Relaxed structures from a DFT study of interstitial H near the interface of amorphous ZrO2 on amorphous SiO2

They can include metastable forms and reference structures, such as a clean host or a free molecule. Learned potentials proposed many of the starting structures, and made any amorphous part.

A periodic cell (HO150Si35Zr40, net moment 1 μB), relaxed in r2SCAN:
226
Lattice="11 0 0 0 11 0 0 0 24.5741" pbc="T T T"
O 7.03 3.67 0.096
Zr 8.046 7.348 0.114
Si 8.003 2.358 0.205
Zr 3.257 10.745 0.265
O 0.739 8.649 0.46
O 1.213 3.27 0.564
O 7.053 1.227 0.943
Zr 4.324 7.579 0.936
O 9.319 2.789 1.076
Zr 10.612 4.65 1.174
O 1.544 0.278 1.284
O 6.248 7.994 1.254
Zr 10.771 10.28 1.257
O 8.718 5.809 1.423
O 9.028 8.701 1.422
Zr 7.271 10.071 1.523
O 3.955 0.846 1.891
O 3.338 9.23 1.946
O 9.089 0.138 2.042
Zr 2.266 2.149 2.112
O 0.625 5.929 2.321
O 4.239 3.32 2.458
O 3.439 6.677 2.521
Zr 5.697 1.92 2.719
O 0.263 1.735 3.017
O 7.405 2.997 2.985
O 0.23 9.127 2.987
O 5.818 10.771 2.953
Zr 7.868 4.987 3.138
Zr 9.289 1.93 3.159
O 9.814 4.158 3.238
Zr 1.677 7.649 3.302
O 1.875 3.702 3.432
O 7.551 9.151 3.358
Zr 9.37 8.311 3.496
O 5.924 5.46 3.613
Zr 3.68 10.462 3.571
Zr 3.892 4.97 3.666
O 2.562 1.054 3.974
O 8.308 6.648 4.294
O 8.201 0.603 4.418
Zr 0.433 4.996 4.387
O 10.907 7.146 4.533
O 2.732 8.801 4.596
O 5.435 1.685 4.69
O 2.236 6.038 4.705
Zr 6.684 10.161 4.907
Zr 1.107 2.112 5.033
O 9.921 2.333 5.282
O 4.677 10.236 5.3
O 3.986 3.918 5.419
O 9.267 9.089 5.421
O 7.568 4.404 5.462
O 6.184 8.236 5.526
Zr 6.547 6.249 5.628
O 0.295 0.217 5.717
O 4.515 6.358 5.683
O 1.385 3.918 5.972
O 10.182 5.286 6.14
Zr 9.222 0.393 6.164
Zr 4.171 8.417 6.248
Zr 4.518 2.197 6.41
Zr 9.876 7.315 6.36
Zr 8.984 3.669 6.619
O 2.492 1.616 6.713
Zr 2.831 5.219 6.674
O 7.31 10.677 6.793
O 8.034 6.732 7.107
O 8.418 1.847 7.317
O 0.511 8.12 7.258
Zr 0.908 10.179 7.263
O 2.831 9.721 7.471
O 3.248 7.058 7.645
O 4.915 0.575 7.672
O 5.975 2.885 7.736
O 9.891 10.387 7.891
O 5.138 8.802 8.025
O 3.481 3.724 8.059
O 1.288 5.563 8.124
O 0.075 3.024 8.192
O 5.805 5.764 8.286
Zr 6.815 0.965 8.356
Zr 1.915 2.283 8.552
O 8.832 4.259 8.598
O 1.032 0.435 8.862
Zr 1.697 7.463 8.925
Zr 7.796 6.045 9.046
Zr 4.006 10.39 9.098
Zr 10.861 4.674 9.302
O 9.819 6.569 9.309
Zr 5.139 4.011 9.381
Zr 4.926 7.405 9.437
O 3.406 1.356 9.68
O 8.462 1.107 9.815
O 3.205 8.544 9.826
O 0.446 8.956 9.818
O 6.086 10.473 9.778
O 6.97 7.638 9.924
Zr 10.195 10.795 9.879
O 3.785 5.832 10.107
O 6.002 2.217 10.248
O 6.92 4.632 10.344
O 1.435 3.583 10.461
O 1.07 6.264 10.618
Zr 8.011 2.909 10.728
O 9.095 9.296 10.838
O 9.874 3.786 11.033
Zr 10.408 7.645 11.048
Zr 7.076 9.378 11.147
O 4.027 3.679 11.225
O 10.806 0.948 11.379
O 5.137 8.336 11.467
O 3.892 10.612 11.483
Zr 4.268 1.697 11.561
Zr 2.655 5.14 11.601
Zr 0.301 2.716 11.96
O 8.918 6.613 12.026
Si 4.192 9.302 12.374
O 7.353 10.869 12.405
O 2.366 1.899 12.55
O 7.933 2.413 12.623
O 0.39 7.705 12.756
O 5.482 1.598 13.121
O 7.239 8.172 13.178
O 2.914 8.676 13.153
Si 7.042 1.199 13.252
O 0.977 4.212 13.312
O 3.478 5.921 13.254
Si 8.362 7.002 13.466
O 5.191 9.716 13.626
Si 1.957 1.385 14.02
O 0.331 1.777 14.049
O 1.994 10.824 14.208
O 7.703 5.783 14.298
Si 0.044 7.531 14.307
Si 6.168 8.658 14.348
O 9.44 7.736 14.445
H 10.718 1.149 14.454
Si 2.3 9.287 14.529
O 9.632 4.073 14.577
Si 4.325 6.038 14.618
Si 0.214 4.528 14.731
O 5.378 7.296 14.679
O 7.472 0.944 14.798
O 5.054 4.596 14.84
O 0.407 6.107 14.947
O 2.804 2.167 15.113
O 0.932 8.638 15.073
Si 8.369 4.75 15.36
O 7.073 9.396 15.481
O 3.369 9.22 15.728
Si 7.717 10.844 15.937
O 7.208 3.796 15.989
O 3.471 6.274 15.997
O 0.692 3.841 16.113
Si 5.592 3.883 16.198
O 9.305 10.934 16.348
O 4.969 2.404 16.483
Si 3.42 1.958 16.6
O 9.056 5.537 16.59
O 3.099 0.46 17.064
O 0.352 1.388 17.078
Si 3.411 9.892 17.192
O 7.01 0.236 17.328
Si 0.935 2.898 17.395
O 5.043 4.771 17.457
Si 4.188 6.163 17.455
O 2.541 2.873 17.608
Si 10.026 0.622 17.65
O 5.303 7.302 17.736
O 4.887 9.835 17.737
Si 8.938 5.719 18.181
O 2.459 9.064 18.188
O 9.184 1.78 18.435
Si 6.226 10.335 18.398
O 7.611 6.496 18.529
O 3.07 6.442 18.595
O 10.21 6.557 18.691
O 0.224 3.386 18.767
O 7.015 8.987 18.82
O 10.313 10.497 18.774
O 8.777 4.303 18.922
Si 6.434 7.476 18.881
Si 9.714 3.062 19.292
Si 2.61 7.863 19.274
O 5.936 0.223 19.696
O 1.192 7.655 19.943
Si 10.664 7.224 20.086
Si 9.848 10.173 20.305
O 5.898 7.076 20.354
O 3.653 8.352 20.427
O 9.827 8.567 20.453
O 8.377 10.748 20.637
Si 6.965 0.484 20.904
O 9.634 2.836 20.9
O 7.16 2.071 21.012
O 10.475 6.132 21.272
O 10.892 10.9 21.31
Si 4.705 7.526 21.353
Si 8.314 2.829 21.851
O 3.902 6.255 21.941
O 7.772 4.302 22.219
O 6.271 10.944 22.246
O 5.383 8.467 22.501
O 1.05 7.474 22.745
Si 0.403 0.311 22.787
O 0.969 1.846 22.797
Si 10.677 6.551 22.834
O 5.173 4.194 22.903
O 2.569 4.082 22.97
Si 3.844 5.109 23.106
O 1.69 10.251 23.107
O 8.51 2.024 23.257
O 9.433 7.438 23.311
Si 6.101 9.716 23.255
Si 6.661 4.603 23.377
Si 1.949 2.777 23.722
Si 1.585 8.646 23.687
O 6.738 6.143 23.775
O 10.801 5.326 23.882
O 7.496 9.348 23.993
O 10.379 10.992 23.966
O 3.162 8.599 24.06
O 3.087 1.77 24.295
O 3.887 5.885 24.517
O 5.234 10.22 24.544

A periodic cell (HO150Si35Zr40, net moment 1 μB), relaxed in r2SCAN:
226
Lattice="11 0 0 0 11 0 0 0 24.5741" pbc="T T T"
O 6.999 3.678 0.07
Zr 8.026 7.362 0.1
Si 7.982 2.373 0.182
Zr 3.235 10.766 0.251
O 0.709 8.663 0.446
O 1.186 3.283 0.552
O 7.039 1.243 0.933
Zr 4.304 7.601 0.921
O 9.297 2.808 1.052
Zr 10.595 4.671 1.163
O 6.229 8.012 1.241
Zr 10.752 10.296 1.243
O 1.525 0.296 1.275
O 8.698 5.824 1.407
O 9.011 8.713 1.415
Zr 7.258 10.088 1.517
O 3.938 0.869 1.876
O 3.32 9.249 1.936
O 9.075 0.157 2.035
Zr 2.249 2.171 2.098
O 0.61 5.952 2.312
O 4.229 3.342 2.444
O 3.428 6.699 2.511
Zr 5.684 1.941 2.702
O 5.804 10.793 2.944
O 0.25 1.762 3.006
O 7.391 3.018 2.971
O 0.217 9.148 2.976
Zr 9.276 1.953 3.145
Zr 7.853 5.009 3.126
O 9.8 4.178 3.223
Zr 1.667 7.672 3.291
O 1.865 3.725 3.418
O 7.541 9.177 3.356
Zr 9.359 8.334 3.492
O 5.913 5.483 3.6
Zr 3.668 10.485 3.558
Zr 3.885 4.993 3.652
O 2.553 1.078 3.962
O 8.297 6.67 4.28
O 8.195 0.629 4.412
Zr 0.424 5.019 4.374
O 10.901 7.171 4.527
O 2.724 8.824 4.588
O 5.431 1.706 4.678
O 2.229 6.061 4.695
Zr 6.675 10.192 4.901
Zr 1.097 2.14 5.021
O 9.909 2.364 5.275
O 4.666 10.262 5.29
O 3.978 3.937 5.406
O 9.26 9.109 5.42
O 7.552 4.426 5.45
O 6.18 8.263 5.52
Zr 6.546 6.277 5.623
O 0.286 0.248 5.698
O 4.512 6.381 5.67
O 1.38 3.94 5.959
O 10.174 5.307 6.123
Zr 9.216 0.424 6.16
Zr 4.167 8.441 6.234
Zr 4.517 2.22 6.397
Zr 9.878 7.34 6.358
Zr 8.971 3.702 6.607
O 2.486 1.633 6.709
Zr 2.829 5.242 6.659
O 7.308 10.708 6.787
O 8.038 6.75 7.102
O 0.511 8.168 7.245
Zr 0.915 10.226 7.247
O 8.42 1.877 7.318
O 2.829 9.732 7.466
O 3.271 7.074 7.646
O 4.911 0.604 7.664
O 5.975 2.911 7.724
O 9.906 10.431 7.89
O 5.141 8.841 8.006
O 3.483 3.755 8.054
O 1.281 5.605 8.084
O 0.098 3.044 8.207
O 5.823 5.788 8.278
Zr 6.813 0.995 8.354
Zr 1.933 2.307 8.553
O 8.853 4.292 8.589
O 1.059 0.452 8.866
Zr 1.701 7.506 8.894
Zr 7.812 6.074 9.051
Zr 4.006 10.419 9.092
Zr 10.881 4.706 9.291
O 9.842 6.611 9.283
Zr 5.153 4.037 9.374
Zr 4.938 7.439 9.409
O 3.424 1.392 9.682
O 8.467 1.125 9.812
O 3.212 8.57 9.815
O 0.459 8.985 9.832
O 6.085 10.504 9.766
O 6.979 7.684 9.888
Zr 10.215 10.822 9.883
O 3.821 5.857 10.107
O 6.016 2.246 10.243
O 6.936 4.654 10.334
O 1.451 3.631 10.477
O 1.094 6.29 10.566
Zr 8.032 2.929 10.723
O 9.12 9.322 10.851
O 9.886 3.825 11.029
Zr 10.428 7.653 11.036
Zr 7.092 9.405 11.126
O 4.041 3.709 11.225
O 10.809 0.998 11.371
O 5.145 8.367 11.441
O 3.896 10.643 11.475
Zr 4.277 1.729 11.566
Zr 2.679 5.186 11.581
O 8.882 6.623 11.933
Zr 0.311 2.763 11.975
Si 4.194 9.322 12.351
O 7.348 10.887 12.397
O 2.372 1.938 12.559
O 7.959 2.426 12.618
O 0.423 7.526 12.744
O 5.499 1.629 13.119
O 7.234 8.176 13.13
O 2.903 8.688 13.109
Si 7.057 1.22 13.247
O 3.459 5.928 13.277
O 0.913 4.211 13.388
Si 8.342 6.983 13.388
O 5.181 9.718 13.618
Si 1.954 1.396 14.018
O 0.322 1.762 14.05
O 7.681 5.751 14.197
O 2.024 10.834 14.186
Si 0.042 7.479 14.295
Si 6.174 8.655 14.312
H 10.72 1.094 14.401
O 9.435 7.693 14.366
Si 2.285 9.285 14.49
Si 4.33 6.043 14.628
O 5.393 7.291 14.646
O 9.614 4.115 14.739
O 7.493 0.949 14.789
Si 0.203 4.532 14.828
O 5.04 4.592 14.847
O 0.889 8.663 14.989
O 2.787 2.164 15.13
O 0.401 6.113 15.063
Si 8.306 4.83 15.383
O 7.091 9.384 15.436
O 3.33 9.171 15.708
Si 7.712 10.832 15.915
O 7.192 3.818 15.996
O 3.532 6.302 16.037
O 0.707 3.825 16.191
Si 5.579 3.859 16.194
O 9.292 10.897 16.35
O 4.993 2.363 16.438
Si 3.45 1.923 16.59
O 8.803 5.785 16.593
O 3.194 0.412 17.04
O 0.375 1.33 17.072
Si 3.421 9.837 17.171
O 6.949 0.199 17.284
Si 0.969 2.829 17.43
O 4.998 4.684 17.479
Si 4.283 6.15 17.476
Si 10.044 0.567 17.641
O 2.575 2.798 17.634
O 5.545 7.142 17.692
O 4.891 9.662 17.733
Si 8.951 5.738 18.194
O 2.433 9.08 18.19
O 9.199 1.706 18.442
Si 6.221 10.258 18.359
O 3.217 6.525 18.632
O 10.298 6.496 18.646
O 8.855 4.225 18.711
O 0.278 3.269 18.825
O 7.084 8.954 18.775
O 10.334 10.437 18.757
O 7.758 6.464 18.94
Si 6.521 7.443 18.947
Si 9.73 3.01 19.259
Si 2.63 7.902 19.294
O 5.922 0.142 19.661
O 1.221 7.598 19.936
Si 10.689 7.184 20.056
Si 9.848 10.134 20.285
O 5.826 7.156 20.371
O 9.851 8.527 20.424
O 3.602 8.443 20.486
O 8.37 10.701 20.612
Si 6.954 0.437 20.862
O 9.579 2.868 20.868
O 7.138 2.028 20.96
O 10.473 6.111 21.257
O 10.868 10.891 21.297
Si 4.648 7.578 21.384
Si 8.258 2.822 21.813
O 3.848 6.29 21.94
O 7.695 4.289 22.171
O 6.255 10.925 22.214
O 5.349 8.467 22.557
O 1.018 7.498 22.729
Si 0.374 0.322 22.77
O 0.937 1.86 22.778
Si 10.653 6.563 22.813
O 5.125 4.22 22.893
O 2.527 4.105 22.958
Si 3.798 5.136 23.097
O 1.664 10.27 23.098
O 8.471 2.034 23.227
O 9.399 7.442 23.279
Si 6.083 9.733 23.262
Si 6.621 4.612 23.355
Si 1.916 2.793 23.705
Si 1.557 8.665 23.674
O 6.724 6.148 23.761
O 10.782 5.349 23.875
O 10.353 0.009 23.953
O 7.482 9.371 23.994
O 3.133 8.623 24.053
O 3.059 1.788 24.276
O 3.85 5.907 24.511
O 5.218 10.256 24.542

A periodic cell (HO150Si35Zr40, charge -1), relaxed in r2SCAN:
226
Lattice="11 0 0 0 11 0 0 0 24.5741" pbc="T T T"
O 5.274 10.097 -0.001
Zr 3.327 10.804 0.144
Si 8.005 2.365 0.228
O 7.018 3.678 0.154
Zr 8.094 7.341 0.153
O 1.306 3.244 0.537
O 0.738 8.752 0.487
O 7.033 1.225 0.916
Zr 4.377 7.641 0.875
O 9.34 2.79 1.075
O 1.669 0.302 1.179
Zr 10.681 4.622 1.159
O 6.309 7.998 1.291
O 8.803 5.784 1.429
O 9.061 8.697 1.431
Zr 10.836 10.418 1.376
Zr 7.29 10.049 1.51
O 4.008 0.871 1.822
O 3.36 9.211 1.93
O 9.034 0.141 2.026
Zr 2.264 2.105 2.105
O 0.696 5.887 2.306
O 4.199 3.352 2.499
O 3.535 6.688 2.462
Zr 5.702 1.935 2.667
O 0.234 1.395 2.88
O 5.862 10.761 2.917
O 7.435 2.975 2.969
O 0.282 9.133 2.995
Zr 7.946 4.948 3.147
Zr 9.327 1.885 3.165
O 9.885 4.121 3.237
Zr 1.767 7.663 3.248
O 1.595 3.475 3.443
O 7.625 9.162 3.378
Zr 9.427 8.282 3.483
Zr 3.77 10.425 3.523
O 6.027 5.488 3.6
Zr 4.049 5.054 3.691
O 2.616 1.007 3.937
O 8.396 6.632 4.273
O 8.291 0.594 4.447
Zr 0.443 5.014 4.396
O 0.016 7.124 4.51
O 5.479 1.647 4.621
O 2.294 5.983 4.609
O 2.799 8.763 4.56
Zr 6.746 10.158 4.911
Zr 1.235 2.001 5.09
O 10.111 2.333 5.212
O 3.959 3.85 5.334
O 4.745 10.191 5.254
O 7.702 4.389 5.415
O 9.397 9.051 5.411
O 6.258 8.199 5.498
O 0.42 0.134 5.696
Zr 6.664 6.24 5.651
O 4.602 6.266 5.659
O 1.369 3.91 5.878
O 10.239 5.291 6.103
Zr 9.354 0.288 6.165
Zr 4.253 8.375 6.27
Zr 4.587 2.167 6.359
Zr 9.977 7.305 6.395
Zr 9.1 3.603 6.622
O 2.549 1.624 6.657
Zr 2.879 5.164 6.685
O 7.439 10.585 6.771
O 8.11 6.733 7.11
Zr 1.065 10.037 7.225
O 8.548 1.77 7.26
O 0.629 8.015 7.291
O 3.012 9.77 7.339
O 6.112 2.856 7.537
O 5.03 0.565 7.615
O 3.259 7.02 7.586
O 10.037 10.292 7.86
O 0.109 2.95 8.039
O 3.576 3.673 7.972
O 5.226 8.706 8.017
O 1.343 5.472 8.102
Zr 6.934 0.936 8.338
O 5.834 5.731 8.308
O 8.875 4.204 8.536
Zr 1.931 2.233 8.603
O 1.221 0.308 8.787
Zr 7.837 6.019 9.069
Zr 1.818 7.278 9.096
Zr 4.106 10.428 9.079
Zr 5.329 3.873 9.24
Zr 10.899 4.564 9.299
O 9.831 6.478 9.326
Zr 4.933 7.381 9.491
O 3.537 1.413 9.643
O 3.255 8.638 9.727
O 6.171 10.432 9.704
O 8.621 0.993 9.782
O 0.515 8.788 9.856
Zr 10.326 10.682 9.871
O 6.234 2.16 10.014
O 6.996 7.578 9.974
O 3.492 6.048 10.108
O 1.504 3.521 10.243
O 7.047 4.571 10.312
Zr 8.147 2.832 10.708
O 0.978 6.086 10.671
O 9.154 9.243 10.85
O 10.009 3.618 10.984
O 4.279 3.785 11
Zr 10.413 7.532 11.091
Zr 7.143 9.388 11.131
O 0.14 0.874 11.171
O 5.17 8.404 11.442
O 3.918 10.68 11.428
Zr 4.095 1.808 11.641
Zr 2.625 4.91 11.618
Zr 0.443 2.559 12.125
O 8.911 6.611 12.16
Si 4.23 9.386 12.34
O 7.329 10.917 12.344
O 2.486 2.608 12.402
O 7.953 2.419 12.595
O 0.429 7.72 12.754
O 5.476 1.708 13.045
O 3.01 8.679 13.138
Si 7.011 1.242 13.204
O 0.804 4.397 13.206
O 3.415 5.913 13.173
O 7.242 8.262 13.213
Si 8.368 7.113 13.572
O 5.211 9.836 13.591
O 1.903 10.86 13.697
O 0.08 1.781 13.931
Si 0.068 7.601 14.307
Si 6.128 8.748 14.342
Si 2.282 9.44 14.378
O 9.482 4.181 14.495
O 7.662 6.001 14.515
Si 4.238 6.134 14.533
O 9.476 7.918 14.454
Si 0.073 4.607 14.64
O 5.271 7.41 14.603
Si 1.184 0.932 14.708
O 7.376 0.977 14.763
O 4.991 4.709 14.772
O 0.29 6.17 14.985
O 1.028 8.666 15.033
O 2.393 1.883 15.263
Si 8.284 4.786 15.403
O 6.988 9.46 15.528
H 0.656 0.039 15.727
O 3.26 9.683 15.655
O 3.381 6.381 15.915
O 7.073 3.834 15.957
O 0.539 3.888 16.018
Si 7.58 10.945 15.961
Si 5.449 3.948 16.124
O 4.706 2.518 16.355
O 9.12 0.05 16.497
Si 3.183 2.039 16.657
O 9.072 5.343 16.699
Si 3.275 10.066 17.22
O 6.759 0.388 17.282
O 0.17 1.585 17.261
O 3.02 0.637 17.441
Si 0.756 3.108 17.397
O 4.933 4.848 17.393
Si 4.088 6.242 17.374
O 2.366 3.084 17.607
O 5.196 7.389 17.653
Si 9.851 0.779 17.754
O 4.737 9.867 17.791
O 2.34 9.092 18.106
Si 8.848 5.776 18.22
O 7.548 6.666 18.284
Si 6.076 10.445 18.384
O 8.992 1.939 18.528
O 2.976 6.497 18.527
O 0.005 3.671 18.729
O 10.112 6.631 18.726
O 6.923 9.11 18.747
Si 6.362 7.589 18.751
O 10.187 10.646 18.86
O 8.567 4.478 19.14
Si 2.542 7.919 19.211
Si 9.558 3.23 19.347
O 5.848 0.296 19.725
O 1.145 7.724 19.936
Si 10.621 7.287 20.101
O 5.888 7.137 20.237
O 3.619 8.378 20.356
Si 9.752 10.233 20.367
O 9.783 8.624 20.49
O 8.264 10.753 20.711
Si 6.872 0.529 20.942
O 9.584 2.914 20.944
O 7.098 2.112 21.075
O 10.493 6.172 21.278
Si 4.696 7.55 21.255
O 10.769 10.955 21.396
O 3.932 6.253 21.843
Si 8.27 2.868 21.893
O 7.744 4.341 22.29
O 6.175 10.97 22.286
O 5.385 8.458 22.434
Si 0.366 0.364 22.834
O 0.952 1.892 22.781
Si 10.71 6.555 22.844
O 1.06 7.502 22.79
O 2.565 4.125 22.917
O 5.157 4.225 22.954
Si 3.832 5.163 23.056
O 1.655 10.294 23.076
Si 6.12 9.675 23.23
O 8.494 2.043 23.276
O 9.447 7.406 23.328
Si 6.637 4.63 23.45
Si 2.001 2.789 23.655
Si 1.564 8.712 23.707
O 10.853 5.314 23.878
O 6.704 6.162 23.874
O 7.525 9.314 23.941
O 3.158 8.678 24.024
O 10.405 0.091 24.074
O 3.182 1.759 24.089
O 3.832 5.986 24.437

A periodic cell (HO150Si35Zr40, charge -1), relaxed in r2SCAN:
226
Lattice="11 0 0 0 11 0 0 0 24.5741" pbc="T T T"
O 5.233 10.205 0.017
O 6.949 3.685 0.081
Zr 8.024 7.348 0.135
Si 7.926 2.377 0.182
Zr 3.261 10.844 0.156
O 1.201 3.254 0.526
O 0.665 8.785 0.503
O 6.974 1.263 0.941
Zr 4.298 7.67 0.857
O 9.26 2.805 1.032
O 1.602 0.342 1.183
Zr 10.598 4.646 1.175
O 6.23 8.008 1.238
O 8.988 8.727 1.421
Zr 10.767 10.465 1.364
O 8.714 5.835 1.463
Zr 7.222 10.085 1.509
O 3.951 0.927 1.825
O 3.304 9.265 1.935
O 8.967 0.162 2.037
Zr 2.205 2.155 2.087
O 0.638 5.932 2.291
O 4.156 3.409 2.505
O 3.471 6.737 2.458
Zr 5.65 1.994 2.699
O 0.158 1.455 2.876
O 5.793 10.809 2.948
O 7.37 3.059 2.985
O 0.217 9.206 2.99
Zr 9.24 1.933 3.142
O 9.824 4.16 3.228
Zr 7.886 5.045 3.223
Zr 1.703 7.733 3.229
O 1.527 3.526 3.407
O 7.519 9.172 3.36
Zr 9.352 8.35 3.464
Zr 3.719 10.484 3.524
O 5.98 5.562 3.646
Zr 4.023 5.125 3.684
O 2.545 1.054 3.927
O 8.398 6.702 4.344
O 8.19 0.652 4.433
Zr 0.403 5.073 4.364
O 10.986 7.204 4.468
O 2.244 6.038 4.601
O 2.76 8.814 4.556
O 5.403 1.714 4.653
Zr 6.685 10.175 4.922
Zr 1.155 2.049 5.057
O 10.026 2.382 5.197
O 3.92 3.889 5.331
O 4.677 10.258 5.29
O 9.286 9.153 5.384
O 7.642 4.471 5.472
O 6.185 8.226 5.533
O 4.514 6.33 5.634
O 0.304 0.21 5.671
O 1.334 3.939 5.832
Zr 6.597 6.259 5.85
O 10.2 5.363 6.054
Zr 9.24 0.377 6.169
Zr 4.187 8.434 6.243
Zr 9.938 7.398 6.321
Zr 4.515 2.217 6.4
Zr 9.096 3.674 6.606
Zr 2.858 5.218 6.632
O 2.443 1.578 6.676
O 7.34 10.693 6.784
O 8.153 6.903 7.138
O 0.541 8.265 7.196
O 8.454 1.881 7.271
Zr 0.966 10.309 7.295
O 2.841 9.685 7.541
O 5.994 2.919 7.624
O 3.354 7.04 7.625
O 4.928 0.616 7.681
O 1.273 5.693 7.892
O 9.963 10.488 7.917
O 0.119 3.08 7.973
O 3.503 3.713 7.963
O 5.184 8.852 7.972
O 6.015 5.82 8.062
Zr 6.849 1.044 8.369
O 8.92 4.357 8.492
Zr 1.934 2.319 8.629
Zr 1.756 7.578 8.803
O 1.075 0.502 8.927
Zr 7.921 6.115 9.072
Zr 10.965 4.705 9.171
Zr 4.118 10.423 9.15
O 9.942 6.642 9.262
Zr 5.226 4.023 9.358
Zr 5.007 7.437 9.396
O 3.462 1.396 9.713
O 6.202 10.478 9.718
O 8.533 1.14 9.795
O 3.297 8.534 9.825
O 0.532 9.007 9.844
O 7.025 7.695 9.887
O 4.083 5.766 9.954
Zr 10.269 10.886 9.98
O 6.134 2.264 10.124
O 1.455 3.586 10.197
O 6.996 4.676 10.268
O 1.246 6.32 10.385
Zr 8.099 2.934 10.737
O 9.937 3.884 10.89
O 9.208 9.318 10.917
Zr 10.545 7.615 11.019
Zr 7.167 9.4 11.139
O 4.103 3.717 11.204
O 10.851 1.139 11.368
O 4.09 10.654 11.429
O 5.195 8.365 11.469
Zr 2.811 5.382 11.644
Zr 4.101 1.772 11.69
O 8.925 6.577 11.825
Zr 0.405 2.97 12.012
Si 4.26 9.356 12.383
O 7.336 10.893 12.407
O 7.935 2.444 12.609
O 0.636 7.156 12.642
O 2.311 1.621 12.672
O 1.764 4.253 12.745
O 5.48 1.65 13.094
O 7.355 8.11 13.129
O 2.836 9.018 13.087
Si 7.036 1.238 13.245
O 3.671 6.325 13.224
H 10.403 4.104 13.3
Si 8.444 6.871 13.325
O 5.25 9.635 13.67
Si 1.667 1.301 14.135
O 0.394 2.341 14.175
O 7.814 5.633 14.157
Si 0.199 7.027 14.189
O 9.634 7.503 14.225
O 1.219 10.749 14.246
Si 6.325 8.627 14.322
Si 2.04 9.357 14.471
Si 4.373 6.22 14.659
O 7.443 0.985 14.797
Si 10.866 3.93 14.826
O 0.317 5.551 14.806
O 5.618 7.275 14.809
O 4.835 4.668 14.858
O 1.073 8.164 14.952
O 9.291 3.727 15.25
O 2.726 1.667 15.267
O 7.247 9.389 15.4
Si 8.182 4.838 15.541
O 3.097 9.597 15.668
Si 7.718 10.869 15.911
O 3.554 6.581 16.043
Si 5.338 3.944 16.226
O 6.932 4.069 16.205
O 0.554 3.673 16.315
O 4.905 2.402 16.385
O 9.263 10.92 16.406
O 8.718 5.919 16.64
Si 3.429 1.847 16.703
O 6.85 0.156 17.245
Si 3.401 9.896 17.211
O 0.427 1.185 17.253
O 3.443 0.465 17.498
Si 0.935 2.733 17.536
O 4.611 4.666 17.487
Si 4.185 6.224 17.505
O 4.891 9.43 17.579
Si 10.017 0.519 17.71
O 2.542 2.795 17.657
O 5.6 6.949 17.793
Si 8.972 5.771 18.224
O 2.394 9.145 18.216
Si 6.155 10.141 18.272
O 9.165 1.679 18.477
O 8.932 4.227 18.648
O 10.323 6.533 18.678
O 3.145 6.635 18.665
O 7.086 8.888 18.711
O 10.216 10.365 18.825
O 0.286 3.157 18.967
Si 6.558 7.381 19.006
O 7.816 6.427 19.108
Si 9.704 2.985 19.282
Si 2.583 8.001 19.344
O 5.813 10.994 19.601
O 1.177 7.729 20.015
Si 10.671 7.209 20.105
Si 9.726 10.098 20.348
O 5.839 7.224 20.439
O 3.592 8.506 20.525
O 9.769 8.495 20.524
O 8.23 10.622 20.647
Si 6.805 0.352 20.822
O 6.996 1.945 20.942
O 9.436 2.854 20.875
O 10.515 6.104 21.288
Si 4.612 7.593 21.403
O 10.697 10.911 21.366
Si 8.106 2.766 21.792
O 3.794 6.284 21.876
O 7.549 4.238 22.14
O 6.089 10.847 22.179
O 0.861 1.897 22.75
O 5.282 8.391 22.665
Si 0.28 0.363 22.802
Si 10.649 6.556 22.847
O 0.993 7.513 22.822
O 2.447 4.15 22.923
O 5.038 4.242 22.947
Si 3.719 5.176 23.074
O 1.574 10.312 23.07
O 8.348 2.004 23.216
O 9.376 7.413 23.297
Si 6.058 9.685 23.275
Si 6.55 4.612 23.371
Si 1.889 2.801 23.643
Si 1.483 8.743 23.718
O 6.712 6.141 23.781
O 10.763 5.331 23.901
O 3.076 8.726 24.044
O 7.479 9.363 23.963
O 10.324 0.109 24.051
O 3.085 1.793 24.089
O 3.756 5.996 24.457
